Relaxed structures from a DFT study of the Cu vacancy on Al/Cu-terminated C2/m CuAl(001)

They can include metastable forms and reference structures, such as a clean host or a free molecule. Learned potentials proposed many of the starting structures, and made any amorphous part.

A slab (Al50Cu39), relaxed in r2SCAN with the first 40 atoms held:
89
Lattice="10.164 -5.9875 0 10.164 5.9875 0 0 0 24" pbc="T T F"
Al 8.131 -4.079 6.5
Al 12.197 -4.079 6.5
Al 6.098 1.909 6.5
Al 10.164 1.909 6.5
Al 14.23 1.909 6.5
Al 4.066 -0.107 6.716
Al 8.131 -0.107 6.716
Al 12.197 -0.107 6.716
Al 16.262 -0.107 6.716
Al 10.164 5.88 6.716
Al 6.098 -2.124 6.932
Al 10.164 -2.124 6.932
Al 14.23 -2.124 6.932
Al 8.131 3.864 6.932
Al 12.197 3.864 6.932
Cu 10.164 -4.214 8.177
Cu 2.033 0.129 8.245
Cu 6.098 0.129 8.245
Cu 10.164 0.129 8.245
Cu 14.23 0.129 8.245
Cu 18.295 0.129 8.245
Cu 4.066 1.774 8.177
Cu 8.131 1.774 8.177
Cu 12.197 1.774 8.177
Cu 16.262 1.774 8.177
Al 8.131 -3.517 9.502
Al 12.197 -3.517 9.502
Cu 6.098 -2.067 9.527
Cu 10.164 -2.067 9.527
Cu 14.23 -2.068 9.527
Al 6.098 2.47 9.502
Al 10.164 2.47 9.502
Al 14.23 2.47 9.502
Cu 8.131 3.92 9.527
Cu 12.197 3.92 9.527
Al 4.066 -0.618 9.553
Al 8.131 -0.618 9.553
Al 12.197 -0.618 9.553
Al 16.262 -0.618 9.553
Al 10.164 5.37 9.553
Cu 8.125 1.728 10.839
Cu 12.203 1.728 10.839
Cu 10.164 -4.292 10.886
Cu 2.029 0.113 10.869
Cu 6.088 0.109 10.876
Cu 10.164 0.103 10.868
Cu 14.239 0.109 10.876
Cu 18.299 0.113 10.869
Cu 4.061 1.737 10.854
Cu 16.267 1.737 10.854
Al 6.09 -1.996 12.107
Al 10.164 -1.996 12.098
Al 14.238 -1.996 12.107
Al 8.168 3.988 12.096
Al 12.16 3.988 12.096
Al 8.135 -3.984 12.372
Al 12.193 -3.984 12.372
Al 6.102 2.013 12.356
Al 10.164 1.976 12.351
Al 14.226 2.013 12.357
Al 4.046 -0.026 12.596
Al 8.125 -0.028 12.58
Al 12.203 -0.028 12.58
Al 16.282 -0.026 12.596
Al 10.164 -5.921 12.9
Cu 4.053 -2.129 13.897
Cu 8.12 -2.112 13.904
Cu 12.208 -2.112 13.904
Cu 16.274 -2.129 13.897
Cu 4.061 2.307 13.95
Cu 16.267 2.307 13.95
Cu 10.164 3.824 13.858
Cu 10.164 -3.639 13.981
Cu 8.123 2.295 13.961
Cu 12.205 2.295 13.961
Al 8.207 4.776 14.814
Al 12.121 4.776 14.814
Al 6.069 -1.258 14.915
Al 10.164 -1.256 14.921
Al 14.259 -1.258 14.915
Al 8.195 -4.504 15.046
Al 12.133 -4.504 15.046
Cu 4.001 0.105 15.084
Cu 8.116 0.106 15.07
Cu 12.212 0.106 15.07
Cu 16.327 0.105 15.084
Al 6.071 1.494 15.087
Al 10.164 1.509 15.093
Al 14.257 1.494 15.087

A slab (Al50Cu39), relaxed in r2SCAN with the first 40 atoms held:
89
Lattice="10.164 -5.9875 0 10.164 5.9875 0 0 0 24" pbc="T T F"
Al 8.131 -4.079 6.5
Al 12.197 -4.079 6.5
Al 6.098 1.909 6.5
Al 10.164 1.909 6.5
Al 14.23 1.909 6.5
Al 4.066 -0.107 6.716
Al 8.131 -0.107 6.716
Al 12.197 -0.107 6.716
Al 16.262 -0.107 6.716
Al 10.164 5.88 6.716
Al 6.098 -2.124 6.932
Al 10.164 -2.124 6.932
Al 14.23 -2.124 6.932
Al 8.131 3.864 6.932
Al 12.197 3.864 6.932
Cu 10.164 -4.214 8.177
Cu 2.033 0.129 8.245
Cu 6.098 0.129 8.245
Cu 10.164 0.129 8.245
Cu 14.23 0.129 8.245
Cu 18.295 0.129 8.245
Cu 4.066 1.774 8.177
Cu 8.131 1.774 8.177
Cu 12.197 1.774 8.177
Cu 16.262 1.774 8.177
Al 8.131 -3.517 9.502
Al 12.197 -3.517 9.502
Cu 6.098 -2.067 9.527
Cu 10.164 -2.067 9.527
Cu 14.23 -2.068 9.527
Al 6.098 2.47 9.502
Al 10.164 2.47 9.502
Al 14.23 2.47 9.502
Cu 8.131 3.92 9.527
Cu 12.197 3.92 9.527
Al 4.066 -0.618 9.553
Al 8.131 -0.618 9.553
Al 12.197 -0.618 9.553
Al 16.262 -0.618 9.553
Al 10.164 5.37 9.553
Cu 8.131 1.738 10.849
Cu 16.263 1.738 10.849
Cu 10.175 -4.242 10.859
Cu 2.033 0.106 10.877
Cu 6.111 0.106 10.865
Cu 10.161 0.113 10.873
Cu 14.233 0.113 10.873
Cu 18.283 0.106 10.865
Cu 4.054 1.746 10.859
Cu 12.197 1.758 10.861
Al 6.138 -2.007 12.114
Al 10.21 -2.017 12.103
Al 14.184 -2.017 12.103
Al 8.091 3.98 12.114
Al 12.197 4.075 12.265
Al 8.124 -3.995 12.362
Al 6.105 1.993 12.362
Al 10.169 2.038 12.352
Al 14.225 2.038 12.352
Al 12.197 -4.146 12.537
Al 4.157 -0.07 12.524
Al 10.073 5.917 12.524
Al 8.17 -0.038 12.582
Al 12.197 -0.019 12.575
Al 16.224 -0.038 12.582
Cu 12.197 -2.11 13.829
Cu 10.124 -3.761 13.935
Cu 4.023 -2.106 13.922
Cu 8.119 -2.148 13.907
Cu 16.275 -2.148 13.906
Cu 4.106 2.227 13.936
Cu 12.197 2.238 13.892
Cu 10.208 3.882 13.922
Cu 8.15 2.287 13.965
Cu 16.244 2.288 13.965
Al 6.05 -1.28 14.911
Al 10.168 -1.319 14.91
Al 14.226 -1.319 14.91
Al 8.18 4.707 14.91
Al 8.138 -4.532 15.079
Cu 12.197 -4.214 15.132
Cu 8.109 0.068 15.061
Cu 12.197 0.07 15.076
Cu 16.285 0.068 15.061
Al 6.092 1.455 15.079
Al 10.173 1.461 15.067
Al 14.221 1.461 15.067
Al 0.437 0.016 15.183
Al 3.628 0.016 15.183

A slab (Al50Cu39), relaxed in r2SCAN with the first 40 atoms held:
89
Lattice="10.164 -5.9875 0 10.164 5.9875 0 0 0 24" pbc="T T F"
Al 8.131 -4.079 6.5
Al 12.197 -4.079 6.5
Al 6.098 1.909 6.5
Al 10.164 1.909 6.5
Al 14.23 1.909 6.5
Al 4.066 -0.107 6.716
Al 8.131 -0.107 6.716
Al 12.197 -0.107 6.716
Al 16.262 -0.107 6.716
Al 10.164 5.88 6.716
Al 6.098 -2.124 6.932
Al 10.164 -2.124 6.932
Al 14.23 -2.124 6.932
Al 8.131 3.864 6.932
Al 12.197 3.864 6.932
Cu 10.164 -4.214 8.177
Cu 2.033 0.129 8.245
Cu 6.098 0.129 8.245
Cu 10.164 0.129 8.245
Cu 14.23 0.129 8.245
Cu 18.295 0.129 8.245
Cu 4.066 1.774 8.177
Cu 8.131 1.774 8.177
Cu 12.197 1.774 8.177
Cu 16.262 1.774 8.177
Al 8.131 -3.517 9.502
Al 12.197 -3.517 9.502
Cu 6.098 -2.067 9.527
Cu 10.164 -2.067 9.527
Cu 14.23 -2.068 9.527
Al 6.098 2.47 9.502
Al 10.164 2.47 9.502
Al 14.23 2.47 9.502
Cu 8.131 3.92 9.527
Cu 12.197 3.92 9.527
Al 4.066 -0.618 9.553
Al 8.131 -0.618 9.553
Al 12.197 -0.618 9.553
Al 16.262 -0.618 9.553
Al 10.164 5.37 9.553
Cu 16.276 1.734 10.848
Cu 10.184 -4.246 10.863
Cu 2.032 0.127 10.89
Cu 6.102 0.104 10.874
Cu 10.158 0.117 10.871
Cu 14.23 0.107 10.867
Cu 18.294 0.106 10.871
Cu 4.048 1.736 10.861
Cu 8.122 1.737 10.852
Cu 12.194 1.753 10.856
Al 6.122 -2.011 12.107
Al 10.225 -2.015 12.098
Al 14.169 -2.017 12.098
Al 8.104 3.976 12.093
Al 12.207 4.018 12.151
Al 14.239 1.998 12.343
Al 8.127 -3.993 12.37
Al 6.101 2.003 12.358
Al 10.157 2.033 12.355
Al 10.088 5.925 12.545
Al 4.128 -0.047 12.572
Al 8.157 -0.036 12.582
Al 12.19 -0.009 12.578
Al 16.231 -0.044 12.571
Al 12.197 -4.213 12.665
Cu 12.194 -2.113 13.817
Cu 10.147 -3.718 13.927
Cu 4.107 -2.153 13.869
Cu 8.139 -2.135 13.905
Cu 16.267 -2.131 13.89
Cu 4.079 2.293 13.919
Cu 12.201 2.261 13.948
Cu 10.203 3.899 13.935
Cu 8.136 2.308 13.971
Cu 16.271 2.293 13.97
Al 6.097 -1.251 14.909
Al 10.175 -1.281 14.897
Al 14.224 -1.313 14.915
Al 8.142 4.742 14.864
Cu 4.023 0.094 15.011
Al 8.139 -4.485 15.119
Cu 8.12 0.103 15.063
Cu 12.203 0.061 15.073
Cu 16.28 0.088 15.055
Al 6.062 1.506 15.101
Al 10.168 1.484 15.079
Al 14.238 1.455 15.07
Al 12.334 4.467 15.096
Al 10.477 -5.759 15.232

A slab (Al50Cu39), relaxed in r2SCAN with the first 40 atoms held:
89
Lattice="10.164 -5.9875 0 10.164 5.9875 0 0 0 24" pbc="T T F"
Al 8.131 -4.079 6.5
Al 12.197 -4.079 6.5
Al 6.098 1.909 6.5
Al 10.164 1.909 6.5
Al 14.23 1.909 6.5
Al 4.066 -0.107 6.716
Al 8.131 -0.107 6.716
Al 12.197 -0.107 6.716
Al 16.262 -0.107 6.716
Al 10.164 5.88 6.716
Al 6.098 -2.124 6.932
Al 10.164 -2.124 6.932
Al 14.23 -2.124 6.932
Al 8.131 3.864 6.932
Al 12.197 3.864 6.932
Cu 10.164 -4.214 8.177
Cu 2.033 0.129 8.245
Cu 6.098 0.129 8.245
Cu 10.164 0.129 8.245
Cu 14.23 0.129 8.245
Cu 18.295 0.129 8.245
Cu 4.066 1.774 8.177
Cu 8.131 1.774 8.177
Cu 12.197 1.774 8.177
Cu 16.262 1.774 8.177
Al 8.131 -3.517 9.502
Al 12.197 -3.517 9.502
Cu 6.098 -2.067 9.527
Cu 10.164 -2.067 9.527
Cu 14.23 -2.068 9.527
Al 6.098 2.47 9.502
Al 10.164 2.47 9.502
Al 14.23 2.47 9.502
Cu 8.131 3.92 9.527
Cu 12.197 3.92 9.527
Al 4.066 -0.618 9.553
Al 8.131 -0.618 9.553
Al 12.197 -0.618 9.553
Al 16.262 -0.618 9.553
Al 10.164 5.37 9.553
Cu 12.181 1.737 10.846
Cu 16.275 1.731 10.834
Cu 10.172 -4.246 10.861
Cu 2.032 0.116 10.875
Cu 6.103 0.114 10.859
Cu 10.151 0.114 10.886
Cu 14.226 0.111 10.855
Cu 18.308 0.11 10.872
Cu 4.062 1.688 10.902
Cu 8.132 1.744 10.857
Al 6.065 -1.993 12.086
Al 10.164 -2.004 12.123
Al 14.208 -1.985 12.071
Al 8.138 3.998 12.104
Al 12.248 3.998 12.109
Al 14.219 1.964 12.337
Al 8.135 -3.993 12.371
Al 12.195 -3.993 12.399
Al 6.104 2 12.359
Al 10.171 2.04 12.369
Al 8.12 -0.026 12.595
Al 12.178 -0.023 12.587
Al 16.254 -0.034 12.556
Al 10.166 5.948 12.579
Al 4.068 0.079 12.956
Cu 4.109 -2.192 13.826
Cu 8.126 -2.132 13.899
Cu 12.174 -2.12 13.892
Cu 16.26 -2.11 13.878
Cu 8.133 2.311 13.945
Cu 16.257 2.283 13.912
Cu 4.1 2.383 13.909
Cu 10.145 -3.737 13.978
Cu 12.18 2.319 13.993
Cu 10.18 3.91 13.963
Cu 2.177 1.226 14.714
Al 2.242 -1.224 14.835
Al 6.031 -1.214 14.811
Al 10.138 -1.27 14.925
Al 14.212 -1.273 14.919
Al 8.091 4.71 14.916
Cu 16.251 0.103 15.047
Al 6.03 1.485 15.029
Al 8.062 -4.437 15.131
Cu 8.066 0.106 15.081
Cu 12.174 0.099 15.072
Al 10.132 1.487 15.092
Al 14.224 1.494 15.08
Al 10.282 -5.835 15.349

A slab (Al50Cu39), relaxed in r2SCAN with the first 40 atoms held:
89
Lattice="10.164 -5.9875 0 10.164 5.9875 0 0 0 24" pbc="T T F"
Al 8.131 -4.079 6.5
Al 12.197 -4.079 6.5
Al 6.098 1.909 6.5
Al 10.164 1.909 6.5
Al 14.23 1.909 6.5
Al 4.066 -0.107 6.716
Al 8.131 -0.107 6.716
Al 12.197 -0.107 6.716
Al 16.262 -0.107 6.716
Al 10.164 5.88 6.716
Al 6.098 -2.124 6.932
Al 10.164 -2.124 6.932
Al 14.23 -2.124 6.932
Al 8.131 3.864 6.932
Al 12.197 3.864 6.932
Cu 10.164 -4.214 8.177
Cu 2.033 0.129 8.245
Cu 6.098 0.129 8.245
Cu 10.164 0.129 8.245
Cu 14.23 0.129 8.245
Cu 18.295 0.129 8.245
Cu 4.066 1.774 8.177
Cu 8.131 1.774 8.177
Cu 12.197 1.774 8.177
Cu 16.262 1.774 8.177
Al 8.131 -3.517 9.502
Al 12.197 -3.517 9.502
Cu 6.098 -2.067 9.527
Cu 10.164 -2.067 9.527
Cu 14.23 -2.068 9.527
Al 6.098 2.47 9.502
Al 10.164 2.47 9.502
Al 14.23 2.47 9.502
Cu 8.131 3.92 9.527
Cu 12.197 3.92 9.527
Al 4.066 -0.618 9.553
Al 8.131 -0.618 9.553
Al 12.197 -0.618 9.553
Al 16.262 -0.618 9.553
Al 10.164 5.37 9.553
Cu 10.171 -4.248 10.867
Cu 6.098 0.103 10.87
Cu 10.164 0.113 10.87
Cu 14.23 0.112 10.87
Cu 18.295 0.103 10.87
Cu 2.033 0.154 10.903
Cu 4.059 1.739 10.867
Cu 8.136 1.734 10.852
Cu 12.197 1.706 10.891
Cu 16.258 1.734 10.852
Al 6.087 -2.006 12.116
Al 10.081 -2.002 12.069
Al 14.313 -2.002 12.069
Al 8.143 3.982 12.116
Al 12.197 3.995 12.096
Al 8.11 -3.998 12.362
Al 12.197 -3.777 12.418
Al 6.12 1.99 12.362
Al 10.173 1.993 12.371
Al 14.221 1.993 12.371
Al 12.197 -0.177 12.648
Al 4.048 -0.027 12.586
Al 8.104 -0.034 12.597
Al 16.29 -0.035 12.597
Al 10.181 5.96 12.586
Cu 10.161 -3.732 13.906
Cu 4.08 -2.131 13.895
Cu 8.174 -2.147 13.912
Cu 16.22 -2.147 13.912
Cu 4.069 2.256 13.905
Cu 10.15 3.856 13.895
Cu 8.141 2.274 13.974
Cu 12.197 2.314 13.951
Cu 16.253 2.274 13.974
Al 10.398 -1.379 14.757
Al 13.996 -1.378 14.757
Al 6.13 -1.302 14.925
Al 8.1 4.686 14.925
Al 12.197 4.727 14.893
Al 12.197 -4.464 15.046
Cu 10.151 -5.903 15.072
Al 8.106 -4.543 15.064
Cu 8.199 0.042 15.068
Cu 16.195 0.042 15.068
Cu 4.079 0.085 15.072
Cu 12.197 0.142 15.102
Al 6.124 1.445 15.064
Al 10.176 1.472 15.093
Al 14.217 1.472 15.093

A slab (Al50Cu39), relaxed in r2SCAN with the first 40 atoms held:
89
Lattice="10.164 -5.9875 0 10.164 5.9875 0 0 0 24" pbc="T T F"
Al 8.131 -4.079 6.5
Al 12.197 -4.079 6.5
Al 6.098 1.909 6.5
Al 10.164 1.909 6.5
Al 14.23 1.909 6.5
Al 4.066 -0.107 6.716
Al 8.131 -0.107 6.716
Al 12.197 -0.107 6.716
Al 16.262 -0.107 6.716
Al 10.164 5.88 6.716
Al 6.098 -2.124 6.932
Al 10.164 -2.124 6.932
Al 14.23 -2.124 6.932
Al 8.131 3.864 6.932
Al 12.197 3.864 6.932
Cu 10.164 -4.214 8.177
Cu 2.033 0.129 8.245
Cu 6.098 0.129 8.245
Cu 10.164 0.129 8.245
Cu 14.23 0.129 8.245
Cu 18.295 0.129 8.245
Cu 4.066 1.774 8.177
Cu 8.131 1.774 8.177
Cu 12.197 1.774 8.177
Cu 16.262 1.774 8.177
Al 8.131 -3.517 9.502
Al 12.197 -3.517 9.502
Cu 6.098 -2.067 9.527
Cu 10.164 -2.067 9.527
Cu 14.23 -2.068 9.527
Al 6.098 2.47 9.502
Al 10.164 2.47 9.502
Al 14.23 2.47 9.502
Cu 8.131 3.92 9.527
Cu 12.197 3.92 9.527
Al 4.066 -0.618 9.553
Al 8.131 -0.618 9.553
Al 12.197 -0.618 9.553
Al 16.262 -0.618 9.553
Al 10.164 5.37 9.553
Cu 4.057 1.733 10.849
Cu 10.181 -4.252 10.855
Cu 2.03 0.11 10.89
Cu 6.097 0.097 10.875
Cu 10.153 0.101 10.868
Cu 14.231 0.112 10.872
Cu 18.305 0.118 10.883
Cu 8.12 1.73 10.856
Cu 12.194 1.74 10.852
Cu 16.282 1.745 10.865
Al 6.095 -2.007 12.11
Al 10.176 -2.03 12.125
Al 14.21 -2.001 12.101
Al 8.119 3.981 12.087
Al 12.202 3.988 12.109
Al 8.174 -4.002 12.409
Al 6.084 1.992 12.357
Al 10.157 1.995 12.356
Al 14.236 2.005 12.362
Al 12.214 -4.056 12.458
Al 8.135 -0.063 12.583
Al 4.088 -0.029 12.599
Al 12.18 -0.01 12.58
Al 16.251 -0.032 12.576
Al 10.139 5.948 12.595
Cu 4.065 -2.135 13.914
Cu 12.162 -2.09 13.853
Cu 16.234 -2.129 13.87
Cu 4.034 2.297 13.929
Cu 8.1 2.284 13.919
Cu 12.201 2.319 13.942
Cu 10.152 3.845 13.897
Cu 8.21 -2.172 13.963
Cu 16.292 2.291 13.96
Al 10.425 -3.724 14.45
Al 6.113 -1.263 14.89
Al 14.199 -1.293 14.909
Al 2.019 -1.164 14.891
Al 10.177 -1.106 14.921
Al 8.08 4.656 14.909
Cu 4.087 0.102 15.044
Cu 20.238 0.019 15.098
Cu 8.101 0.133 15.061
Cu 12.219 0.147 15.07
Cu 16.221 0.069 15.066
Al 6.049 1.539 15.111
Al 14.241 1.511 15.09
Al 10.156 1.569 15.102
Al 8.071 -4.56 15.178

A slab (Al50Cu39), relaxed in r2SCAN with the first 40 atoms held:
89
Lattice="10.164 -5.9875 0 10.164 5.9875 0 0 0 24" pbc="T T F"
Al 8.131 -4.079 6.5
Al 12.197 -4.079 6.5
Al 6.098 1.909 6.5
Al 10.164 1.909 6.5
Al 14.23 1.909 6.5
Al 4.066 -0.107 6.716
Al 8.131 -0.107 6.716
Al 12.197 -0.107 6.716
Al 16.262 -0.107 6.716
Al 10.164 5.88 6.716
Al 6.098 -2.124 6.932
Al 10.164 -2.124 6.932
Al 14.23 -2.124 6.932
Al 8.131 3.864 6.932
Al 12.197 3.864 6.932
Cu 10.164 -4.214 8.177
Cu 2.033 0.129 8.245
Cu 6.098 0.129 8.245
Cu 10.164 0.129 8.245
Cu 14.23 0.129 8.245
Cu 18.295 0.129 8.245
Cu 4.066 1.774 8.177
Cu 8.131 1.774 8.177
Cu 12.197 1.774 8.177
Cu 16.262 1.774 8.177
Al 8.131 -3.517 9.502
Al 12.197 -3.517 9.502
Cu 6.098 -2.067 9.527
Cu 10.164 -2.067 9.527
Cu 14.23 -2.068 9.527
Al 6.098 2.47 9.502
Al 10.164 2.47 9.502
Al 14.23 2.47 9.502
Cu 8.131 3.92 9.527
Cu 12.197 3.92 9.527
Al 4.066 -0.618 9.553
Al 8.131 -0.618 9.553
Al 12.197 -0.618 9.553
Al 16.262 -0.618 9.553
Al 10.164 5.37 9.553
Cu 8.12 1.729 10.832
Cu 16.27 1.729 10.845
Cu 10.168 -4.295 10.899
Cu 2.03 0.107 10.884
Cu 6.076 0.116 10.874
Cu 10.169 0.106 10.867
Cu 14.235 0.099 10.883
Cu 18.308 0.113 10.862
Cu 4.057 1.745 10.863
Cu 12.204 1.728 10.85
Al 6.09 -1.998 12.087
Al 10.099 -1.977 12.075
Al 14.286 -1.988 12.124
Al 8.18 3.994 12.09
Al 12.162 3.982 12.123
Al 12.194 -3.959 12.35
Al 10.161 1.975 12.343
Al 14.228 2.007 12.345
Al 8.134 -4.003 12.375
Al 6.099 2 12.374
Al 12.2 -0.078 12.569
Al 4.055 -0.024 12.615
Al 8.101 -0.005 12.577
Al 16.304 -0.014 12.597
Al 10.198 -5.895 12.996
Cu 4.057 -2.159 13.892
Cu 8.094 -2.088 13.864
Cu 16.302 -2.11 13.876
Cu 8.119 2.303 13.948
Cu 16.276 2.304 13.922
Cu 10.177 3.8 13.863
Cu 10.145 -3.559 13.959
Cu 4.068 2.337 13.999
Cu 12.21 2.259 13.978
Al 12.214 -2.278 14.342
Cu 12.09 -4.828 14.639
Al 8.239 4.794 14.806
Al 6.061 -1.253 14.9
Al 12.139 4.734 14.884
Al 8.22 -4.465 15.058
Al 10.014 -1.221 15.055
Al 14.425 -1.227 15.078
Cu 12.223 0.035 15.062
Cu 4.037 0.079 15.073
Cu 8.066 0.145 15.077
Cu 16.397 0.144 15.1
Al 6.057 1.52 15.122
Al 10.157 1.5 15.09
Al 14.278 1.485 15.083

A slab (Al50Cu39), relaxed in r2SCAN with the first 40 atoms held:
89
Lattice="10.164 -5.9875 0 10.164 5.9875 0 0 0 24" pbc="T T F"
Al 8.131 -4.079 6.5
Al 12.197 -4.079 6.5
Al 6.098 1.909 6.5
Al 10.164 1.909 6.5
Al 14.23 1.909 6.5
Al 4.066 -0.107 6.716
Al 8.131 -0.107 6.716
Al 12.197 -0.107 6.716
Al 16.262 -0.107 6.716
Al 10.164 5.88 6.716
Al 6.098 -2.124 6.932
Al 10.164 -2.124 6.932
Al 14.23 -2.124 6.932
Al 8.131 3.864 6.932
Al 12.197 3.864 6.932
Cu 10.164 -4.214 8.177
Cu 2.033 0.129 8.245
Cu 6.098 0.129 8.245
Cu 10.164 0.129 8.245
Cu 14.23 0.129 8.245
Cu 18.295 0.129 8.245
Cu 4.066 1.774 8.177
Cu 8.131 1.774 8.177
Cu 12.197 1.774 8.177
Cu 16.262 1.774 8.177
Al 8.131 -3.517 9.502
Al 12.197 -3.517 9.502
Cu 6.098 -2.067 9.527
Cu 10.164 -2.067 9.527
Cu 14.23 -2.068 9.527
Al 6.098 2.47 9.502
Al 10.164 2.47 9.502
Al 14.23 2.47 9.502
Cu 8.131 3.92 9.527
Cu 12.197 3.92 9.527
Al 4.066 -0.618 9.553
Al 8.131 -0.618 9.553
Al 12.197 -0.618 9.553
Al 16.262 -0.618 9.553
Al 10.164 5.37 9.553
Cu 10.175 -4.244 10.871
Cu 6.101 0.098 10.863
Cu 10.159 0.115 10.863
Cu 14.229 0.117 10.864
Cu 18.301 0.114 10.873
Cu 2.026 0.165 10.915
Cu 4.058 1.733 10.864
Cu 8.132 1.731 10.858
Cu 12.191 1.707 10.895
Cu 16.272 1.741 10.861
Al 6.071 -2.003 12.108
Al 10.099 -2.012 12.069
Al 14.311 -2.005 12.053
Al 8.133 3.983 12.093
Al 12.209 3.998 12.089
Al 8.14 -4.023 12.415
Al 12.202 -3.772 12.446
Al 6.109 1.973 12.364
Al 10.173 1.981 12.385
Al 14.22 1.984 12.373
Al 8.104 -0.051 12.591
Al 4.021 -0.007 12.619
Al 16.28 -0.036 12.584
Al 10.185 5.953 12.581
Al 12.196 -0.172 12.656
Cu 4.1 -2.136 13.884
Cu 16.196 -2.138 13.885
Cu 4.094 2.265 13.891
Cu 8.113 2.29 13.931
Cu 16.27 2.268 13.94
Cu 12.198 2.364 13.946
Cu 10.132 3.865 13.889
Cu 8.213 -2.155 13.953
Al 10.229 -3.641 14.343
Al 13.962 -1.344 14.713
Al 10.314 -1.06 14.724
Cu 2.089 1.174 14.683
Al 6.154 -1.299 14.916
Al 8.055 4.657 14.918
Al 12.2 4.736 14.914
Cu 10.071 -5.929 15.084
Cu 4.157 0.044 15.089
Cu 16.125 0.022 15.062
Cu 8.162 0.122 15.061
Cu 12.221 0.24 15.115
Al 6.098 1.499 15.101
Al 14.232 1.545 15.113
Al 10.159 1.614 15.145
Al 7.976 -4.609 15.198

A slab (Al50Cu39), relaxed in r2SCAN with the first 40 atoms held:
89
Lattice="10.164 -5.9875 0 10.164 5.9875 0 0 0 24" pbc="T T F"
Al 8.131 -4.079 6.5
Al 12.197 -4.079 6.5
Al 6.098 1.909 6.5
Al 10.164 1.909 6.5
Al 14.23 1.909 6.5
Al 4.066 -0.107 6.716
Al 8.131 -0.107 6.716
Al 12.197 -0.107 6.716
Al 16.262 -0.107 6.716
Al 10.164 5.88 6.716
Al 6.098 -2.124 6.932
Al 10.164 -2.124 6.932
Al 14.23 -2.124 6.932
Al 8.131 3.864 6.932
Al 12.197 3.864 6.932
Cu 10.164 -4.214 8.177
Cu 2.033 0.129 8.245
Cu 6.098 0.129 8.245
Cu 10.164 0.129 8.245
Cu 14.23 0.129 8.245
Cu 18.295 0.129 8.245
Cu 4.066 1.774 8.177
Cu 8.131 1.774 8.177
Cu 12.197 1.774 8.177
Cu 16.262 1.774 8.177
Al 8.131 -3.517 9.502
Al 12.197 -3.517 9.502
Cu 6.098 -2.067 9.527
Cu 10.164 -2.067 9.527
Cu 14.23 -2.068 9.527
Al 6.098 2.47 9.502
Al 10.164 2.47 9.502
Al 14.23 2.47 9.502
Cu 8.131 3.92 9.527
Cu 12.197 3.92 9.527
Al 4.066 -0.618 9.553
Al 8.131 -0.618 9.553
Al 12.197 -0.618 9.553
Al 16.262 -0.618 9.553
Al 10.164 5.37 9.553
Cu 8.127 1.728 10.843
Cu 10.17 -4.25 10.874
Cu 2.028 0.098 10.881
Cu 6.082 0.111 10.87
Cu 10.169 0.066 10.896
Cu 14.232 0.111 10.873
Cu 18.309 0.112 10.872
Cu 12.2 1.733 10.857
Cu 16.274 1.742 10.857
Cu 4.051 1.75 10.871
Al 6.072 -1.995 12.101
Al 14.304 -1.986 12.094
Al 8.168 3.992 12.095
Al 12.164 3.98 12.126
Al 10.138 -2.04 12.228
Al 8.152 -3.964 12.344
Al 12.176 -3.971 12.336
Al 10.164 1.973 12.35
Al 6.097 1.988 12.37
Al 14.236 1.998 12.366
Al 12.211 -0.075 12.565
Al 4.053 -0.024 12.602
Al 8.116 -0.025 12.578
Al 16.291 -0.005 12.59
Al 10.158 -5.915 12.752
Cu 4.057 -2.146 13.9
Cu 8.124 -2.1 13.869
Cu 16.285 -2.11 13.866
Cu 8.109 2.291 13.921
Cu 10.164 3.812 13.885
Cu 4.029 2.341 13.972
Cu 12.205 2.263 13.974
Cu 16.321 2.313 13.96
Al 12.125 -2.278 14.269
Cu 12.061 -4.769 14.638
Al 6.071 -1.235 14.873
Al 14.365 -1.175 14.933
Al 8.141 4.699 14.916
Al 12.19 4.708 14.937
Al 8.403 -4.39 14.983
Al 9.975 -1.245 15.114
Cu 12.198 0.041 15.063
Cu 4.054 0.107 15.062
Cu 8.047 0.156 15.082
Cu 16.375 0.169 15.07
Al 10.143 1.476 15.073
Al 14.276 1.519 15.102
Al 6.043 1.553 15.116
Cu 10.133 5.964 15.204
